Relaxed structures: R-3m KHoS2(0001) on Immm Rb2PtS2(011)

8 cells of KHoS2(0001) on 5 of Rb2PtS2(011), with [11-20] along [31-1]; the film is strained by +2.4% and −2.2% in the plane and +0.1% along its normal. The learned potential PET-MAD placed the film on the substrate, for up to three pairs of terminations. DFT then relaxed up to 6 Å on each side of the interface, with the rest of the substrate held and the rest of the film rigid, and the same atoms of each slab alone.

The interface (24 Ho, 24 K, 20 Pt, 40 Rb and 88 S atoms), relaxed in r2SCAN+rVV10:
196
Lattice="-5.4622 -6.0955 0 12.7452 -6.0955 0 0 0 57.6" pbc="T T F"
Rb 7.28 -10.524 6.746
Rb -1.824 -4.429 6.746
Rb 1.818 -4.429 6.746
Rb 5.459 -4.429 6.746
Rb 9.101 -4.429 6.746
S -1.826 -7.806 7.251
S 1.816 -7.806 7.251
S 5.457 -7.806 7.251
S 9.099 -7.806 7.251
S -0.005 -1.711 7.251
Pt -3.648 -6.911 8.483
Pt -0.006 -6.911 8.483
Pt 3.635 -6.911 8.483
Pt 7.277 -6.911 8.483
Pt 10.918 -6.911 8.483
S 7.277 -12.067 9.691
S -1.827 -5.971 9.691
S 1.815 -5.971 9.691
S 5.456 -5.971 9.691
S 9.098 -5.971 9.691
Rb 1.817 -9.305 10.309
Rb 5.459 -9.305 10.309
Rb 9.1 -9.305 10.309
Rb -0.004 -3.21 10.309
Rb 3.638 -3.21 10.309
Rb -3.642 -6.228 12.512
Rb 0 -6.228 12.512
Rb 3.641 -6.228 12.512
Rb 7.283 -6.228 12.512
Rb 10.924 -6.228 12.512
S 3.641 -9.562 13.083
S 7.283 -9.562 13.083
S -1.821 -3.466 13.083
S 1.821 -3.466 13.083
S 5.462 -3.466 13.083
Pt 1.821 -8.652 14.31
Pt 5.462 -8.652 14.31
Pt 9.104 -8.652 14.31
Pt 0 -2.557 14.31
Pt 3.641 -2.557 14.31
S 0 -7.743 15.536
S 3.641 -7.743 15.536
S 7.283 -7.743 15.536
S 10.924 -7.743 15.536
S 1.821 -1.648 15.536
Rb 7.283 -11.077 16.108
Rb -1.821 -4.981 16.108
Rb 1.821 -4.981 16.108
Rb 5.462 -4.981 16.108
Rb 9.104 -4.981 16.108
Rb 1.821 -7.997 18.345
Rb 5.462 -7.997 18.345
Rb 9.104 -7.997 18.345
Rb 0 -1.902 18.345
Rb 3.641 -1.902 18.345
S -3.641 -5.236 18.916
S 0 -5.236 18.916
S 3.641 -5.236 18.916
S 7.283 -5.236 18.916
S 10.924 -5.236 18.916
Pt 3.641 -10.422 20.143
Pt 7.283 -10.422 20.143
Pt -1.821 -4.326 20.143
Pt 1.821 -4.326 20.143
Pt 5.462 -4.326 20.143
S 1.821 -9.512 21.369
S 5.462 -9.512 21.369
S 9.104 -9.512 21.369
S 0 -3.417 21.369
S 3.641 -3.417 21.369
Rb -3.642 -6.75 21.941
Rb 0 -6.75 21.941
Rb 3.641 -6.75 21.941
Rb 7.283 -6.75 21.941
Rb 10.924 -6.75 21.941
Rb 1.813 -3.71 24.13
Rb 3.669 -9.752 24.165
Rb 7.281 -9.725 24.212
Rb 5.497 -3.682 24.165
Rb -1.883 -3.628 24.154
S -1.799 -7.045 24.682
S -0.019 -0.997 24.706
S 1.857 -7.056 24.828
S 9.058 -6.993 24.762
S 5.459 -7.005 24.861
Pt -3.657 -6.122 25.856
Pt -0.017 -6.105 25.936
Pt 10.926 -6.111 25.91
Pt 3.64 -6.063 26.043
Pt 7.301 -6.039 26.009
S -1.876 -5.114 27.03
S 7.302 -11.279 27.069
S 9.183 -5.081 27.122
S 1.752 -5.147 27.194
S 5.475 -5.06 27.201
Rb 3.483 -2.348 27.646
Rb -0.101 -2.471 27.752
Rb 1.898 -8.489 27.979
Rb 5.574 -8.491 28.059
Rb 8.973 -9.553 29.171
K 11.22 -6.095 29.508
K -0.425 -6.022 29.485
K 7.486 -5.606 29.564
K 3.621 -5.035 29.619
S 6.553 -10.106 31.441
S 2.683 -9.386 31.415
S 4.284 -2.517 31.365
S 0.363 -1.793 31.361
S 9.244 -7.151 31.479
S 5.396 -6.417 31.515
S -2.299 -4.853 31.528
S 1.528 -5.621 31.593
Ho -4.527 -5.628 32.882
Ho 9.811 -4.827 32.938
Ho 5.943 -4.077 32.913
Ho 2.069 -3.3 32.887
Ho -1.765 -2.578 32.931
Ho 7.091 -7.921 32.986
Ho 3.216 -7.167 32.971
Ho -0.663 -6.386 33.038
S 8.777 -9.463 34.416
S 4.897 -8.701 34.446
S 1.027 -7.953 34.444
S -2.868 -7.171 34.412
S 11.503 -6.386 34.385
S 7.635 -5.614 34.404
S 3.765 -4.843 34.392
S -0.092 -4.088 34.432
K 6.592 -10.237 36.577
K 2.723 -9.476 36.577
K 9.323 -7.19 36.577
K 5.454 -6.428 36.577
K 1.585 -5.666 36.577
K -2.284 -4.904 36.577
K 4.316 -2.618 36.577
K 0.447 -1.856 36.577
S 7.114 -7.942 38.741
S 3.245 -7.18 38.741
S -0.624 -6.418 38.741
S -4.493 -5.656 38.741
S 9.845 -4.894 38.741
S 5.976 -4.132 38.741
S 2.107 -3.37 38.741
S -1.762 -2.608 38.741
Ho 8.793 -9.475 40.216
Ho 4.924 -8.713 40.216
Ho 1.054 -7.951 40.216
Ho -2.815 -7.189 40.216
Ho 11.524 -6.428 40.216
Ho 7.655 -5.665 40.216
Ho 3.786 -4.904 40.216
Ho -0.083 -4.142 40.216
S 6.601 -10.248 41.69
S 2.732 -9.486 41.69
S 9.332 -7.2 41.69
S 5.463 -6.439 41.69
S 1.594 -5.676 41.69
S -2.275 -4.915 41.69
S 4.325 -2.629 41.69
S 0.456 -1.867 41.69
K 7.123 -7.952 43.854
K 3.254 -7.19 43.854
K -0.615 -6.428 43.854
K -4.484 -5.666 43.854
K 9.854 -4.904 43.854
K 5.985 -4.142 43.854
K 2.116 -3.38 43.854
K -1.753 -2.618 43.854
S 8.818 -9.507 45.992
S 4.928 -8.726 45.988
S 1.08 -7.983 45.992
S -2.81 -7.203 45.988
S 11.549 -6.46 45.992
S 7.66 -5.679 45.988
S 3.811 -4.936 45.992
S -0.079 -4.155 45.988
Ho 6.606 -10.266 47.476
Ho 2.763 -9.529 47.501
Ho 9.337 -7.218 47.476
Ho 5.494 -6.482 47.501
Ho 1.599 -5.694 47.476
Ho -2.244 -4.958 47.501
Ho 4.33 -2.647 47.476
Ho 0.487 -1.91 47.501
S 7.166 -8.007 48.967
S 3.296 -7.245 48.994
S -0.573 -6.483 48.967
S -4.442 -5.721 48.994
S 9.897 -4.959 48.967
S 6.028 -4.197 48.994
S 2.159 -3.435 48.967
S -1.71 -2.673 48.994
K 8.842 -9.55 50.843
K 1.103 -8.026 50.843
K 11.573 -6.503 50.843
K 3.835 -4.979 50.843

The strained slab of R-3m KHoS2(0001) alone (24 Ho, 24 K and 48 S atoms), relaxed in r2SCAN+rVV10:
96
Lattice="-5.4622 -6.0955 0 12.7452 -6.0955 0 0 0 34.56" pbc="T T F"
K 8.72 -9.377 6.704
K 0.981 -7.851 6.705
K 11.453 -6.329 6.704
K 3.714 -4.805 6.705
S 6.531 -10.16 8.521
S 2.67 -9.402 8.541
S 9.263 -7.112 8.521
S 5.401 -6.355 8.541
S 1.524 -5.588 8.522
S -2.337 -4.831 8.541
S 4.255 -2.54 8.522
S 0.394 -1.783 8.541
Ho 7.064 -7.88 10.002
Ho 3.227 -7.147 10.013
Ho -0.675 -6.356 10.003
Ho -4.511 -5.623 10.012
Ho 9.794 -4.832 10.002
Ho 5.958 -4.099 10.012
Ho 2.057 -3.308 10.003
Ho -1.78 -2.576 10.012
S 8.755 -9.428 11.48
S 4.902 -8.682 11.486
S 1.017 -7.905 11.48
S -2.836 -7.157 11.486
S 11.487 -6.381 11.48
S 7.633 -5.634 11.486
S 3.749 -4.857 11.48
S -0.105 -4.11 11.487
K 6.586 -10.227 13.642
K 2.717 -9.465 13.642
K 9.317 -7.179 13.642
K 5.448 -6.417 13.642
K 1.579 -5.655 13.642
K -2.29 -4.894 13.642
K 4.31 -2.608 13.642
K 0.441 -1.846 13.642
S 7.108 -7.931 15.806
S 3.239 -7.169 15.806
S -0.63 -6.407 15.806
S -4.499 -5.646 15.806
S 9.839 -4.883 15.806
S 5.97 -4.122 15.806
S 2.101 -3.36 15.806
S -1.768 -2.598 15.806
Ho 8.787 -9.465 17.28
Ho 4.918 -8.703 17.28
Ho 1.049 -7.941 17.28
Ho -2.82 -7.179 17.28
Ho 11.518 -6.417 17.28
Ho 7.649 -5.655 17.28
Ho 3.78 -4.893 17.28
Ho -0.089 -4.131 17.28
S 6.595 -10.238 18.755
S 2.726 -9.476 18.755
S 9.326 -7.19 18.755
S 5.457 -6.428 18.755
S 1.588 -5.666 18.755
S -2.281 -4.904 18.755
S 4.319 -2.618 18.755
S 0.45 -1.857 18.755
K 7.117 -7.941 20.918
K 3.248 -7.179 20.918
K -0.621 -6.417 20.918
K -4.49 -5.655 20.918
K 9.848 -4.894 20.918
K 5.979 -4.132 20.918
K 2.11 -3.37 20.918
K -1.759 -2.608 20.918
S 8.812 -9.497 23.056
S 4.923 -8.716 23.052
S 1.074 -7.973 23.056
S -2.816 -7.192 23.052
S 11.543 -6.449 23.056
S 7.654 -5.668 23.052
S 3.805 -4.925 23.056
S -0.084 -4.144 23.052
Ho 6.601 -10.256 24.541
Ho 9.332 -7.208 24.541
Ho 1.593 -5.684 24.541
Ho 4.324 -2.636 24.541
Ho 2.757 -9.519 24.565
Ho 5.489 -6.471 24.565
Ho -2.25 -4.947 24.565
Ho 0.481 -1.9 24.565
S 7.16 -7.997 26.031
S -0.578 -6.473 26.031
S 9.891 -4.949 26.031
S 2.153 -3.425 26.031
S 3.291 -7.234 26.058
S -4.447 -5.71 26.058
S 6.022 -4.186 26.058
S -1.716 -2.663 26.058
K 8.836 -9.54 27.908
K 1.098 -8.016 27.908
K 11.567 -6.492 27.908
K 3.829 -4.968 27.908
